Relaxed structures: Im-3m Na(100) on P42/mnm GeO2(100)

3 cells of Na(100) on 4 of GeO2(100), with [01-1] along [001]; the film is strained by −0.9% and −2.8% in the plane and +3.1% along its normal. The learned potential PET-MAD placed the film on the substrate, for up to three pairs of terminations. DFT then relaxed up to 6 Å on each side of the interface, with the rest of the substrate held and the rest of the film rigid, and the same atoms of each slab alone.

The interface (Ge32Na18O64), relaxed in r2SCAN+rVV10:
114
Lattice="-5.7505 0 0 -2.8753 -8.7991 0 0 0 43.2" pbc="T T F"
O -5.751 -7.196 6.541
O -2.876 -7.196 6.541
O -5.751 -2.797 6.541
O -2.876 -2.797 6.541
Ge -7.189 -6.675 7.514
Ge -4.314 -6.675 7.514
Ge -4.314 -2.275 7.514
Ge -1.438 -2.275 7.514
O -5.75 -5.596 8.284
O -2.875 -5.596 8.284
O -5.75 -1.196 8.284
O -2.875 -1.196 8.284
O -7.188 -7.876 8.898
O -4.313 -7.876 8.898
O -4.313 -3.476 8.898
O -1.438 -3.476 8.898
Ge -5.75 -8.797 9.712
Ge -2.875 -8.797 9.712
Ge -5.75 -4.397 9.712
Ge -2.875 -4.397 9.712
O -7.188 -5.254 10.557
O -4.312 -5.254 10.557
O -4.312 -0.855 10.557
O -1.437 -0.855 10.557
O -5.751 -7.454 11.064
O -2.875 -7.454 11.064
O -5.751 -3.055 11.064
O -2.875 -3.055 11.064
Ge -7.188 -6.599 11.915
Ge -4.313 -6.599 11.915
Ge -4.313 -2.2 11.915
Ge -1.438 -2.2 11.915
O -5.75 -5.744 12.771
O -2.875 -5.744 12.771
O -5.75 -1.344 12.771
O -2.875 -1.344 12.771
O -7.188 -7.943 13.259
O -4.313 -7.943 13.259
O -4.313 -3.544 13.259
O -1.438 -3.544 13.259
Ge -5.75 -4.4 14.115
Ge -2.875 -4.4 14.115
Ge -2.875 0 14.115
Ge 0 0 14.115
O -7.188 -5.255 14.97
O -4.313 -5.255 14.97
O -4.313 -0.856 14.97
O -1.438 -0.856 14.97
O -5.75 -7.455 15.459
O -2.875 -7.455 15.459
O -5.75 -3.055 15.459
O -2.875 -3.055 15.459
Ge -7.188 -6.599 16.314
Ge -4.313 -6.599 16.314
Ge -4.313 -2.2 16.314
Ge -1.438 -2.2 16.314
O -5.75 -5.744 17.17
O -2.875 -5.744 17.17
O -5.75 -1.344 17.17
O -2.875 -1.344 17.17
O -7.188 -7.943 17.659
O -4.313 -7.943 17.659
O -4.313 -3.544 17.659
O -1.438 -3.544 17.659
Ge -5.75 -4.4 18.514
Ge -2.875 -4.4 18.514
Ge -2.875 0 18.514
Ge 0 0 18.514
O -7.191 -5.253 19.376
O -4.311 -5.253 19.376
O -4.312 -0.855 19.382
O -1.439 -0.855 19.381
O -5.751 -7.465 19.891
O -2.876 -7.463 19.893
O -5.751 -3.065 19.891
O -2.875 -3.064 19.896
Ge -7.19 -6.588 20.712
Ge -4.311 -6.588 20.712
Ge -4.31 -2.198 20.721
Ge -1.441 -2.198 20.721
O -5.751 -5.69 21.548
O -2.875 -5.686 21.577
O -5.751 -1.284 21.561
O -2.875 -1.287 21.588
O -7.191 -7.8 22.171
O -4.311 -7.8 22.171
O -4.322 -3.398 22.175
O -1.429 -3.399 22.175
Ge -5.751 -4.436 22.872
Ge -5.751 -0.053 22.891
Ge -2.876 -0.015 22.917
Ge -2.876 -4.485 22.974
O -7.136 -5.023 23.949
O -4.367 -5.023 23.95
O -4.317 -0.587 23.982
O -1.436 -0.586 23.982
Na -2.878 -2.068 25.268
Na -5.753 -5.763 25.64
Na -0.005 -0.015 25.878
Na -2.884 -5.52 27.973
Na -5.762 -2.778 28.098
Na -5.758 -8.518 28.189
Na -2.887 -8.519 30.203
Na -5.761 -5.607 30.234
Na -2.886 -2.679 30.239
Na -5.762 -8.534 32.458
Na -2.887 -5.601 32.458
Na -5.762 -2.668 32.458
Na -2.885 -8.535 34.586
Na -5.761 -5.602 34.586
Na -2.885 -2.669 34.586
Na -5.756 -8.534 36.813
Na -2.881 -5.601 36.813
Na -5.756 -2.668 36.813

The strained slab of Im-3m Na(100) alone (Na18), relaxed in r2SCAN+rVV10:
18
Lattice="-5.7505 0 0 -2.8753 -8.7991 0 0 0 24" pbc="T T F"
Na -2.885 -8.53 6.577
Na -5.761 -5.597 6.577
Na -2.885 -2.664 6.577
Na -5.765 -8.529 8.803
Na -2.889 -5.596 8.803
Na -5.765 -2.663 8.803
Na -2.891 -8.53 10.933
Na -5.767 -5.597 10.933
Na -2.891 -2.664 10.933
Na -5.767 -8.528 13.067
Na -2.892 -5.595 13.067
Na -5.767 -2.662 13.067
Na -2.89 -8.529 15.195
Na -5.765 -5.596 15.195
Na -2.89 -2.663 15.195
Na -5.761 -8.528 17.423
Na -2.885 -5.595 17.423
Na -5.761 -2.662 17.423
